Relaxed point defects in BeMgTe2 (Pna21)

Each is one defect in a periodic cell, named by the atoms that it adds and removes. Nearby atoms may have rearranged, and its site needn't be the most stable one. Unless it was free, the lattice is the bulk crystal's, which may come from another functional.

Mg in place of one Te atom (Be12Mg13Te23, charge -2, atomic moments summing to 0.7 μB), relaxed in r2SCAN:
48
Lattice="-7.3409 0 7.013 0 -8.6389 7.013 7.3409 8.6389 7.013" pbc="T T T"
Mg 0.166 -0.122 2.294
Be -1.619 -0.001 4.104
Te 3.297 5.229 5.931
Te -0.45 -0.899 6.061
Te -0.688 -5.574 6.196
Te 2.925 1.274 6.238
Te -0.7 3.061 6.327
Be 4.255 3.202 6.983
Mg 0.664 -3.283 7.06
Mg -3.012 -0.992 7.061
Be 0.571 1.089 7.079
Te -3.076 -5.125 9.381
Te 0.529 0.847 9.53
Te -3.227 3.391 9.467
Te 4.194 3.358 9.455
Te -6.439 -2.969 9.675
Te 4.467 -1.281 9.71
Te 4.392 7.194 9.658
Te 0.725 5.485 9.757
Te 0.693 -3.256 9.856
Te -2.91 -1.121 9.853
Mg -4.708 1.148 10.347
Be -4.122 -3.182 10.423
Mg 6.849 3.329 10.413
Be 3.089 -3.252 10.459
Be -0.511 -1.179 10.517
Mg 3.115 1.02 10.481
Mg -0.668 3.169 10.482
Be 3.089 5.315 10.459
Mg -3.908 -7.535 10.559
Mg -0.789 -6.314 10.584
Te -4.102 -3.423 12.934
Te 3.296 5.264 12.911
Te -0.374 7.719 12.897
Te -0.391 -0.926 13.011
Te -4.439 -7.356 13.318
Te 3.004 1.281 13.262
Te -0.691 3.037 13.281
Mg -3.021 -1.048 13.924
Mg 4.408 -1.042 13.948
Mg 0.728 5.359 13.946
Be -3.093 -5.414 14.017
Mg 0.714 -3.294 13.974
Be 0.643 1.079 14.044
Be 4.301 3.286 13.961
Be -6.77 -7.534 14.069
Te 0.648 0.914 16.505
Be -0.48 -1.101 17.437

Mg in place of one Te atom (Be12Mg13Te23, charge -4), loosely relaxed in r2SCAN:
48
Lattice="-7.3409 0 7.013 0 -8.6389 7.013 7.3409 8.6389 7.013" pbc="T T T"
Te 0.32 0.936 2.472
Be -0.57 -1.102 3.498
Te -0.429 -0.951 5.948
Te -0.781 -5.71 6.199
Te -0.771 3.109 6.229
Te 3.287 5.17 6.177
Te -4.375 1.205 6.352
Te 2.854 1.218 6.38
Be 0.435 1.188 7.028
Mg -2.932 -1.097 7.093
Be 4.219 3.164 7.128
Mg 0.633 -3.403 7.154
Te -3.098 -5.195 9.43
Te 0.331 0.943 9.535
Te -3.254 3.437 9.527
Mg 1.105 -2.245 9.574
Te 4.078 3.265 9.587
Te -6.637 -3.128 9.79
Te 0.801 5.569 9.755
Te 4.411 7.325 9.83
Mg -0.16 -4.77 9.889
Te -3.115 -1.158 9.865
Te 4.673 -1.295 10.002
Be -4.227 -3.278 10.451
Mg 2.931 0.801 10.503
Mg 6.693 3.164 10.481
Mg -0.654 3.351 10.469
Be 3.068 5.329 10.543
Mg -4.098 -7.508 10.58
Mg -4.492 1.177 10.579
Be 3.109 -3.225 10.719
Be -0.793 -1.136 10.761
Mg 0.624 -3.141 12.144
Te -4.181 -3.543 12.882
Te 3.268 5.188 13.017
Te -0.387 7.676 13.07
Te -0.757 -0.866 13.253
Te 2.862 1.161 13.304
Te -0.752 3.03 13.339
Be -3.045 -5.416 14.035
Mg 4.339 -1.112 14.048
Be 4.209 3.143 14.017
Mg 0.671 5.311 14.02
Be -6.759 -7.611 14.08
Be 0.485 1.025 14.101
Mg -3.404 -1.261 14.322
Te 0.661 0.922 16.571
Be -0.31 -1.101 17.605

Mg in place of one Te atom (Be12Mg13Te23, charge +3, atomic moments summing to 0.3 μB), relaxed in r2SCAN:
48
Lattice="-7.3409 0 7.013 0 -8.6389 7.013 7.3409 8.6389 7.013" pbc="T T T"
Te 0.479 0.814 2.387
Be -0.58 -1.1 3.494
Mg 0.594 -3.376 5.973
Te -0.489 -0.896 5.965
Te 3.231 5.231 5.96
Te -0.79 -5.706 6.231
Te -4.423 1.226 6.258
Te 2.906 1.256 6.296
Te -0.75 3.008 6.312
Mg -3.073 -1.117 6.909
Be 0.561 1.04 6.99
Be 4.25 3.174 7.002
Te -3.272 -5.266 9.375
Te -3.291 3.366 9.449
Te 4.148 3.538 9.403
Te 0.479 0.837 9.503
Te -2.995 -1.292 9.708
Te 4.429 -1.218 9.777
Te 0.716 5.544 9.778
Te 4.401 7.404 9.813
Te -6.618 -3.119 9.857
Mg 3.151 1.275 10.418
Mg -4.368 -7.589 10.495
Be -4.206 -3.291 10.49
Mg -4.362 1.03 10.526
Mg 6.679 3.142 10.451
Mg -0.695 3.263 10.509
Be 3.082 5.447 10.507
Mg -0.922 -5.854 10.599
Be 3.438 -3.288 10.57
Be -0.941 -0.708 10.647
Mg 1.794 -1.321 11.322
Te -4.035 -3.492 12.933
Te 3.195 5.149 12.944
Te -0.546 -0.983 13.011
Te -0.42 7.656 12.966
Te 2.858 1.112 13.201
Te -0.76 3.022 13.273
Be 4.21 3.174 13.925
Be -6.767 -7.616 13.961
Be -3.135 -5.483 14.011
Mg -3.212 -1.115 14.016
Be 0.508 1.056 13.999
Mg 0.643 5.314 14.026
Mg 0.631 -3.364 14.056
Mg 4.404 -1.073 14.078
Te 0.445 0.85 16.43
Be -0.497 -1.109 17.536

Mg in place of one Te atom (Be12Mg13Te23, charge -1, atomic moments summing to 0.3 μB), relaxed in r2SCAN:
48
Lattice="-7.3409 0 7.013 0 -8.6389 7.013 7.3409 8.6389 7.013" pbc="T T T"
Mg 0.266 -0.042 2.187
Be -1.528 0.022 4.138
Te 3.299 5.224 5.94
Te -0.473 -0.89 6.109
Te -0.679 -5.579 6.161
Te -4.351 1.227 6.217
Te 2.929 1.258 6.303
Te -0.694 3.063 6.343
Be 4.256 3.21 6.995
Mg 0.665 -3.311 7.074
Mg -3.04 -1.069 7.129
Be 0.566 1.099 7.119
Te -3.06 -5.126 9.387
Te -3.247 3.363 9.462
Te 4.192 3.384 9.459
Te 0.523 0.844 9.555
Te -6.447 -2.934 9.662
Te 4.442 -1.301 9.721
Te 4.402 7.281 9.724
Te 0.743 5.501 9.766
Te 0.675 -3.277 9.869
Te -2.917 -1.127 9.89
Mg -4.073 -7.491 10.414
Be -4.139 -3.188 10.435
Mg 6.834 3.367 10.389
Be 3.079 -3.271 10.464
Be -0.512 -1.181 10.541
Mg 3.119 1.027 10.483
Mg -4.646 1.139 10.485
Mg -0.675 3.179 10.476
Be 3.108 5.324 10.475
Mg -0.695 -6.211 10.585
Te -4.117 -3.446 12.935
Te 3.303 5.232 12.921
Te -0.396 7.698 12.882
Te -0.398 -0.935 13.017
Te 2.989 1.275 13.268
Te -0.706 3.039 13.27
Be -6.733 -7.554 13.879
Mg -3.018 -1.082 13.941
Mg 4.383 -1.039 13.944
Mg 0.729 5.34 13.934
Be -3.087 -5.426 14.008
Mg 0.72 -3.286 13.985
Be 0.617 1.081 14.022
Be 4.312 3.252 13.96
Te 0.567 0.92 16.481
Be -0.514 -1.122 17.424

Mg in place of one Te atom (Be12Mg13Te23, charge -3, atomic moments summing to 0.4 μB), relaxed in r2SCAN:
48
Lattice="-7.3409 0 7.013 0 -8.6389 7.013 7.3409 8.6389 7.013" pbc="T T T"
Mg 0.106 -0.078 2.202
Be -1.582 -0.057 4.107
Te 3.334 5.265 5.946
Te -0.706 -5.564 6.143
Te -0.474 -0.911 6.123
Te 2.94 1.286 6.333
Te -0.728 3.043 6.349
Be 0.42 -7.609 7
Be 4.268 3.222 7.012
Mg 0.654 -3.302 7.075
Mg -3.049 -0.961 7.095
Be 0.563 1.089 7.113
Te -2.994 -5.107 9.389
Te 4.22 3.345 9.475
Te -3.249 3.375 9.485
Te 0.533 0.868 9.562
Te -6.42 -2.955 9.658
Te 4.469 -1.302 9.665
Te 0.741 5.447 9.692
Te 4.399 7.135 9.693
Te 0.695 -3.226 9.869
Te -2.954 -1.053 9.898
Be -4.097 -3.172 10.399
Be 3.1 -3.251 10.466
Be -0.54 -1.15 10.515
Mg 3.141 0.999 10.468
Mg -4.939 1.276 10.498
Mg -0.69 3.186 10.474
Be 3.08 5.282 10.475
Mg -3.783 -7.523 10.6
Mg -0.64 -6.383 10.608
Te -4.112 -3.441 12.929
Te 3.276 5.267 12.929
Te -0.388 -0.925 13.013
Te -4.515 -7.359 13.329
Te 3.027 1.273 13.254
Te -0.68 3.045 13.278
Mg 0.726 -3.322 13.915
Mg -3.026 -1.064 13.895
Mg 0.703 5.398 13.933
Be -3.135 -5.443 14.039
Mg 4.514 -0.991 14.009
Be 0.668 1.084 14.038
Be 4.307 3.295 13.966
Te 0.7 0.914 16.483
Be -0.467 -1.137 17.321
Mg -0.452 3.336 17.394
Te -0.387 -0.962 19.741

Be in place of one Te atom (Be13Mg12Te23, charge +4), loosely relaxed in r2SCAN:
48
Lattice="-7.3409 0 7.013 0 -8.6389 7.013 7.3409 8.6389 7.013" pbc="T T T"
Te 0.456 0.762 2.345
Be -0.594 -1.139 3.486
Mg 0.638 -3.359 5.924
Te -0.505 -0.918 5.943
Te 3.054 5.394 5.869
Te -0.744 -5.693 6.228
Te 2.868 1.289 6.231
Te -0.803 2.951 6.231
Mg -3.094 -1.102 6.873
Be -2.934 -5.2 7.029
Be 0.521 1.028 6.96
Be 4.256 3.058 7.102
Te -3.297 -5.26 9.4
Te 0.438 0.852 9.414
Te -3.31 3.371 9.424
Te 4.064 3.399 9.46
Te -3.016 -1.294 9.673
Te 4.44 -1.215 9.712
Te 0.711 5.521 9.751
Te 4.39 7.333 9.802
Te -6.639 -3.15 9.851
Mg 2.999 1.062 10.427
Mg 6.627 3.127 10.44
Mg -4.377 -7.64 10.459
Mg -0.928 -5.897 10.535
Be -4.224 -3.274 10.491
Be 3.649 -3.256 10.546
Be -0.952 -0.653 10.533
Mg -4.388 1.024 10.471
Mg -0.689 3.215 10.454
Be 3.072 5.377 10.475
Te -3.999 -3.444 12.92
Be 1.931 -1.091 12.895
Te -0.496 -1.001 12.89
Te 3.167 5.138 12.929
Te -0.383 7.639 12.899
Te -4.438 -7.396 13.234
Te 2.825 1.086 13.235
Te -0.809 3.064 13.243
Be -6.761 -7.638 13.938
Be -3.156 -5.469 13.971
Mg -3.221 -1.061 13.999
Be 0.432 1.106 14.014
Mg 0.637 5.313 14.041
Mg 0.45 -3.454 14.066
Mg 4.543 -1.056 14.11
Te 0.423 0.845 16.412
Be -0.526 -1.134 17.463

Be in place of one Te atom (Be13Mg12Te23, charge -2), relaxed in r2SCAN:
48
Lattice="-7.3409 0 7.013 0 -8.6389 7.013 7.3409 8.6389 7.013" pbc="T T T"
Be 0.198 0.612 2.193
Be -0.195 -1.032 3.461
Mg 2.215 1.103 3.559
Te -0.431 -0.911 6.007
Te 3.24 5.275 5.968
Te -0.754 -5.521 6.217
Te -0.758 3.06 6.237
Te -4.485 1.26 6.337
Te 2.906 1.287 6.328
Mg 0.65 -3.243 7.031
Be 0.529 1.119 7.05
Be 4.22 3.259 7
Mg -3.019 -1.012 7.056
Be 0.4 -7.483 7.193
Te -2.976 -5.28 9.498
Te 0.411 0.953 9.518
Te -3.337 3.339 9.522
Te 4.132 3.424 9.481
Te 4.415 -1.258 9.733
Te 0.764 5.539 9.746
Te -6.49 -3.203 9.796
Te 0.698 -2.994 9.813
Te 4.576 7.396 9.824
Te -3.083 -1.137 9.857
Mg -0.143 -5.684 10.286
Be -4.109 -3.299 10.489
Be 3.095 -3.226 10.486
Be -0.665 -1.031 10.518
Mg 3.016 1.057 10.485
Mg 6.735 3.198 10.472
Mg -0.747 3.288 10.492
Be 3.165 5.448 10.524
Mg -4.207 -7.577 10.558
Te -4.104 -3.446 12.983
Te -0.466 -0.887 12.994
Te 3.226 5.261 13.001
Te 2.951 1.273 13.287
Te -0.727 3.112 13.298
Mg 0.629 -3.291 13.96
Mg -3.065 -1.054 13.961
Be 0.576 1.115 14.009
Be 4.26 3.263 14.036
Mg 0.639 5.478 14.028
Be -3.115 -5.438 14.066
Mg 4.406 -1.022 14.063
Te 0.535 0.868 16.464
Be -0.548 -1.138 17.461
Te -0.452 -0.888 19.889

Be in place of one Te atom (Be13Mg12Te23, charge -4), loosely relaxed in r2SCAN:
48
Lattice="-7.3409 0 7.013 0 -8.6389 7.013 7.3409 8.6389 7.013" pbc="T T T"
Be 0.194 0.661 2.252
Be -0.468 -0.846 3.461
Te -0.458 -0.908 6.02
Te 3.368 5.3 5.97
Te 2.882 1.25 6.148
Te -0.736 -5.533 6.233
Te -0.706 3.078 6.224
Be 4.158 3.208 6.919
Mg -3.072 -1.037 6.961
Be 0.559 1.099 7.017
Mg 0.625 -3.248 7.053
Te -3.219 -5.157 9.503
Te 0.479 0.879 9.511
Te -3.312 3.327 9.46
Te 4.068 3.338 9.45
Te 4.36 -1.306 9.7
Te 0.647 5.449 9.689
Te 0.668 -3.157 9.841
Te -6.688 -3.079 9.813
Te -2.999 -1.152 9.774
Te 4.292 7.268 9.933
Mg -5.052 1.006 10.168
Mg -0.48 -5.946 10.257
Be -4.292 -3.173 10.448
Mg -4.271 -7.582 10.487
Be 3.068 -3.321 10.544
Be -0.595 -1.144 10.481
Mg -0.764 3.18 10.493
Mg 6.688 3.221 10.476
Be 2.984 5.313 10.51
Mg 3.062 0.996 10.606
Te -4.133 -3.393 12.954
Te -0.429 -0.927 12.972
Te 3.143 5.197 12.994
Te -4.375 -7.306 13.255
Te -0.714 3.043 13.294
Te 3.071 1.172 13.398
Mg 0.784 -3.314 13.884
Mg -3.057 -1.018 13.931
Be -3.056 -5.384 14.005
Be 0.65 1.08 14.007
Be 4.215 3.263 14.044
Mg 0.553 5.472 14.046
Be -6.659 -7.488 14.372
Mg 5.585 0.184 15.017
Te 0.448 0.85 16.449
Be -0.603 -1.192 17.433
Te -0.383 -0.928 19.816

Be in place of one Te atom (Be13Mg12Te23, charge +3, atomic moments summing to 0.4 μB), relaxed in r2SCAN:
48
Lattice="-7.3409 0 7.013 0 -8.6389 7.013 7.3409 8.6389 7.013" pbc="T T T"
Te 0.457 0.768 2.359
Be -0.604 -1.144 3.476
Mg 0.606 -3.346 5.923
Te -0.51 -0.886 5.935
Te 3.157 5.332 5.916
Te -0.766 -5.678 6.26
Te 2.884 1.278 6.258
Te -0.772 3.032 6.252
Mg -3.092 -1.104 6.884
Be 0.521 1.069 6.957
Be 4.216 3.14 7.098
Te -3.284 -5.269 9.415
Te 0.376 0.897 9.406
Te -3.352 3.384 9.427
Te 4.016 3.316 9.491
Te -3.035 -1.301 9.683
Te 4.501 -1.243 9.701
Te 0.719 5.516 9.767
Te 4.381 7.308 9.8
Te -6.66 -3.172 9.862
Mg -4.363 -7.644 10.465
Be -4.235 -3.293 10.502
Mg 2.926 0.915 10.48
Mg -4.389 1.028 10.5
Mg 6.585 3.096 10.464
Mg -0.729 3.245 10.483
Be 3.076 5.326 10.5
Mg -0.931 -5.904 10.568
Be 3.647 -3.242 10.593
Be -0.971 -0.639 10.55
Be 2.012 -1.104 12.362
Te -4.026 -3.431 12.935
Te -0.448 -0.967 12.878
Te -0.397 7.661 12.922
Te 3.181 5.135 12.957
Te -4.427 -7.39 13.242
Te 2.863 1.166 13.267
Te -0.812 3.056 13.277
Be -6.762 -7.614 13.941
Be -3.146 -5.447 13.979
Mg -3.125 -1.057 13.986
Be 0.484 1.107 14.01
Be 4.275 3.252 14.003
Mg 0.631 5.319 14.03
Mg 0.553 -3.363 14.057
Mg 4.473 -1.032 14.094
Te 0.443 0.85 16.421
Be -0.495 -1.128 17.477

Be in place of one Te atom (Be13Mg12Te23, charge +1, atomic moments summing to 0.4 μB), relaxed in r2SCAN:
48
Lattice="-7.3409 0 7.013 0 -8.6389 7.013 7.3409 8.6389 7.013" pbc="T T T"
Te 0.383 1.065 2.486
Be -0.595 -0.981 3.467
Mg 0.64 -3.333 5.935
Te -0.526 -0.902 5.944
Te 3.097 5.24 5.913
Te -0.776 -5.639 6.19
Te -4.464 1.231 6.293
Te 2.891 1.192 6.252
Te -0.799 2.938 6.364
Mg -3.076 -1.084 7.001
Be 0.547 1 7.04
Be 4.146 3.145 6.98
Te 4.043 3.414 9.425
Te -3.073 -5.192 9.468
Te 0.414 0.769 9.492
Te -3.386 3.482 9.485
Te 4.47 -1.18 9.738
Te -6.613 -3.052 9.829
Te -2.881 -1.285 9.782
Te 4.391 7.374 9.767
Te 0.696 5.518 9.871
Mg 6.631 3.178 10.394
Mg -4.229 -7.527 10.51
Be -4.166 -3.264 10.467
Be 3.126 -3.053 10.473
Be -0.533 -1.235 10.505
Mg -4.368 1.04 10.459
Mg 2.986 1.061 10.499
Mg -0.764 3.174 10.466
Be 3.092 5.4 10.518
Mg -0.465 -4.931 10.639
Be 1.053 -2.774 11.395
Te -3.997 -3.447 12.942
Te -0.313 -1.024 12.953
Te 3.194 5.215 12.982
Te -0.49 7.695 13.019
Te 2.924 1.304 13.284
Te -0.81 3.016 13.274
Be -6.813 -7.564 14.049
Mg -2.99 -1.082 13.965
Mg 4.259 -1.028 14.009
Be 0.598 1.092 14.015
Be 4.241 3.266 14.018
Mg 0.605 5.326 13.992
Be -3.169 -5.477 14.064
Mg 0.524 -3.442 14.16
Te 0.523 0.882 16.47
Be -0.522 -1.085 17.555

Be in place of one Te atom (Be13Mg12Te23, charge -3, atomic moments summing to 0.4 μB), loosely relaxed in r2SCAN:
48
Lattice="-7.3409 0 7.013 0 -8.6389 7.013 7.3409 8.6389 7.013" pbc="T T T"
Be 0.203 0.635 2.212
Be -0.619 -0.797 3.498
Te -0.474 -0.907 6.025
Te 3.376 5.304 5.968
Te -0.746 -5.508 6.204
Te 2.892 1.243 6.161
Te -0.699 3.054 6.23
Be 4.163 3.215 6.915
Mg 0.639 -3.241 7.048
Mg -3.08 -1.05 6.979
Be 0.569 1.084 7.029
Be 0.572 -7.415 7.267
Te 4.071 3.354 9.446
Te -3.163 -5.255 9.5
Te 0.492 0.867 9.513
Te -3.286 3.334 9.458
Te 4.359 -1.303 9.701
Te 0.651 5.467 9.692
Te 0.671 -3.18 9.838
Te -6.636 -2.998 9.782
Te -3.006 -1.176 9.79
Te 4.261 7.292 9.951
Mg -4.979 1.08 10.231
Mg -0.41 -5.927 10.33
Mg 6.692 3.299 10.434
Mg -4.359 -7.593 10.541
Be 3.083 -3.314 10.545
Be -4.239 -3.219 10.461
Be -0.602 -1.143 10.492
Mg -0.736 3.178 10.49
Be 2.983 5.306 10.517
Mg 3.078 1 10.602
Te -4.125 -3.41 12.952
Te -0.42 -0.934 12.975
Te 3.155 5.186 12.997
Te -4.416 -7.319 13.306
Te -0.71 3.03 13.286
Te 3.083 1.15 13.399
Mg 0.794 -3.316 13.886
Mg -3.042 -1.031 13.931
Be -3.066 -5.398 14.005
Be 0.655 1.071 14.006
Be 4.214 3.24 14.029
Mg 0.561 5.442 14.012
Mg 5.517 0.097 14.945
Te 0.416 0.888 16.448
Be -0.609 -1.171 17.423
Te -0.356 -0.918 19.81

One interstitial Be atom (Be25Mg24Te48, charge +2), relaxed in r2SCAN:
97
Lattice="-7.3409 -8.6389 -7.013 -7.3409 8.6389 -7.013 14.6818 0 -7.013" pbc="T T T"
Te 0.442 0.891 -18.6
Be 3.131 -3.227 -17.529
Be -0.537 -1.099 -17.515
Mg 2.961 0.973 -17.493
Mg -4.316 1.063 -17.531
Te 3.241 -3.404 -15.067
Te -7.773 -0.894 -15.06
Te -0.418 -0.901 -15.054
Te 3.233 5.254 -14.916
Te -0.742 3.069 -14.763
Te -4.431 1.279 -14.747
Te 2.92 1.273 -14.739
Te 6.589 3.088 -14.729
Mg -3.008 -1.028 -14.066
Be 4.204 -5.405 -14.033
Mg 0.661 -3.263 -14.041
Mg -10.345 -1.045 -14.043
Mg 4.307 -1.05 -14.035
Be -6.79 1.098 -14.032
Be 0.556 1.097 -14.016
Be -3.109 3.242 -14.034
Be 4.239 3.211 -13.974
Mg 0.605 5.383 -13.979
Te 0.456 -7.715 -11.561
Te 4.131 -5.23 -11.567
Te -6.903 0.932 -11.563
Te 0.47 0.916 -11.552
Te 7.789 0.937 -11.569
Te -3.192 3.434 -11.568
Te -3.216 -5.231 -11.544
Te -10.518 3.387 -11.471
Te 4.122 3.398 -11.526
Te 0.794 -3.059 -11.257
Te 8.175 -3.083 -11.277
Te 4.482 -1.269 -11.259
Te -10.245 -1.25 -11.257
Te -2.886 -1.209 -11.25
Te -6.611 -3.051 -11.248
Te 0.769 5.585 -11.214
Te 8.115 5.58 -11.241
Te 4.444 7.386 -11.21
Be -4.238 -3.157 -10.923
Mg -4.32 1.106 -10.558
Mg -7.994 -5.396 -10.549
Mg -0.617 -5.36 -10.537
Mg 6.682 -5.447 -10.524
Be 3.156 -3.23 -10.523
Be -0.493 -1.092 -10.537
Be -7.896 -1.049 -10.524
Be 6.819 -1.024 -10.52
Mg 3.049 1.037 -10.515
Mg 10.328 1.112 -10.521
Mg -7.863 3.293 -10.472
Mg -0.624 3.262 -10.518
Mg 6.694 3.287 -10.506
Be -4.163 5.432 -10.524
Be 3.134 5.408 -10.502
Be -0.528 7.571 -10.512
Be 10.48 -3.263 -10.249
Te 3.264 -3.399 -8.062
Te -7.795 -0.871 -8.059
Te -0.388 -0.914 -8.066
Te 6.921 -0.916 -8.066
Te -4.1 5.256 -8.059
Te 3.244 5.238 -8.033
Te -4.128 -3.363 -7.869
Te -8.119 -5.607 -7.769
Te -4.444 1.315 -7.766
Te -4.427 -7.365 -7.731
Te -0.759 -5.558 -7.738
Te 2.929 1.264 -7.732
Te 10.259 1.256 -7.748
Te -0.75 3.064 -7.734
Te 6.595 3.063 -7.729
Mg -6.838 -3.265 -7.112
Mg -2.95 -0.899 -7.12
Mg 0.651 5.384 -7.054
Be -6.793 -7.558 -7.037
Be -3.084 -5.456 -7.004
Mg 0.694 -3.269 -7.047
Mg 4.338 -1.046 -7.027
Mg 11.694 -1.003 -6.962
Be -6.792 1.113 -7.014
Be 0.57 1.102 -7.025
Be 7.894 1.089 -7.015
Be 4.234 3.232 -7.024
Be -3.108 3.268 -7.023
Mg -6.669 5.394 -7.008
Be -4.197 -3.185 -5.461
Te 0.431 0.897 -4.556
Te -3.22 3.416 -4.556
Te 0.814 -3.06 -4.266
Te -2.934 -1.302 -4.261
Te 4.458 -1.231 -4.24
Be -0.464 -1.128 -3.525
Mg 3.012 1.049 -3.514
Te -0.444 -0.918 -1.071

One Mg vacancy (Be24Mg23Te48, charge -2), relaxed in r2SCAN:
95
Lattice="-7.3409 -8.6389 -7.013 -7.3409 8.6389 -7.013 14.6818 0 -7.013" pbc="T T T"
Te 0.425 0.938 -18.554
Mg -4.323 1.053 -17.553
Be 3.116 -3.235 -17.525
Be -0.568 -1.077 -17.533
Mg 3.001 1.064 -17.515
Te 3.225 -3.407 -15.051
Te -0.449 -0.917 -15.061
Te -7.807 -0.898 -15.049
Te 3.077 5.199 -15.037
Te -4.448 1.254 -14.756
Te 2.89 1.253 -14.738
Te -0.71 3.149 -14.66
Te 6.572 3.059 -14.746
Be -3.046 3.203 -14.051
Be 4.162 3.295 -14.062
Be 4.217 -5.417 -14.011
Mg 0.636 -3.26 -14.034
Mg -10.376 -1.056 -14.03
Mg -3.027 -1.049 -14.048
Mg 4.305 -1.041 -14.01
Be -6.801 1.086 -14.017
Be 0.478 1.145 -14.038
Te 0.437 -7.728 -11.564
Te 7.787 0.921 -11.55
Te -10.575 3.401 -11.558
Te -3.218 3.403 -11.552
Te 4.093 3.427 -11.562
Te -3.224 -5.236 -11.544
Te 4.142 -5.227 -11.54
Te -6.895 0.922 -11.538
Te 0.437 0.923 -11.541
Te 0.78 5.612 -11.351
Te -6.587 -3.062 -11.268
Te 4.424 7.378 -11.256
Te 0.765 -3.059 -11.242
Te 8.102 -3.06 -11.238
Te -10.263 -1.253 -11.241
Te -2.911 -1.256 -11.249
Te 4.443 -1.248 -11.226
Te 8.093 5.58 -11.245
Mg -0.587 3.363 -10.598
Mg -7.989 -5.369 -10.531
Mg -0.63 -5.387 -10.533
Be -4.221 -3.232 -10.522
Be 3.141 -3.228 -10.504
Be -7.891 -1.086 -10.517
Be -0.538 -1.074 -10.517
Mg 10.354 1.048 -10.5
Mg -4.305 1.068 -10.528
Mg 3.023 1.068 -10.525
Mg -8.008 3.275 -10.51
Mg 6.66 3.263 -10.53
Be -4.205 5.407 -10.53
Be 3.039 5.424 -10.519
Be -0.491 7.488 -10.526
Mg 6.703 -5.347 -10.381
Be 10.464 -3.252 -10.429
Be 6.815 -1.07 -10.422
Te -4.128 -3.405 -8.049
Te 3.253 -3.409 -8.037
Te 7.032 -1.009 -8.013
Te -7.792 -0.913 -8.047
Te -0.446 -0.914 -8.04
Te -4.127 5.232 -8.046
Te 3.23 5.226 -8.031
Te -0.761 3.059 -7.769
Te -4.446 -7.387 -7.746
Te -8.098 -5.565 -7.744
Te -0.76 -5.566 -7.737
Te -4.426 1.249 -7.738
Te 2.931 1.228 -7.724
Te 10.258 1.258 -7.724
Te 6.581 3.072 -7.742
Mg 4.479 -1.076 -7.061
Be 7.85 1.035 -7.06
Mg 0.641 5.378 -7.069
Be -6.817 -7.552 -6.998
Be -3.131 -5.412 -7.01
Mg -6.701 -3.257 -6.984
Mg 0.68 -3.259 -7.018
Mg 11.557 -1.162 -7.048
Mg -3.024 -1.062 -7.003
Be -6.798 1.096 -7.004
Be 0.557 1.094 -7.018
Be -3.117 3.23 -7.018
Be 4.219 3.225 -7.013
Mg -6.719 5.38 -7.025
Te 0.449 0.918 -4.537
Te -3.227 3.404 -4.541
Te 0.755 -3.054 -4.224
Te -2.919 -1.261 -4.224
Te 4.449 -1.266 -4.245
Be -0.561 -1.079 -3.49
Mg 3.039 1.031 -3.524
Te -0.487 -0.905 -1.017
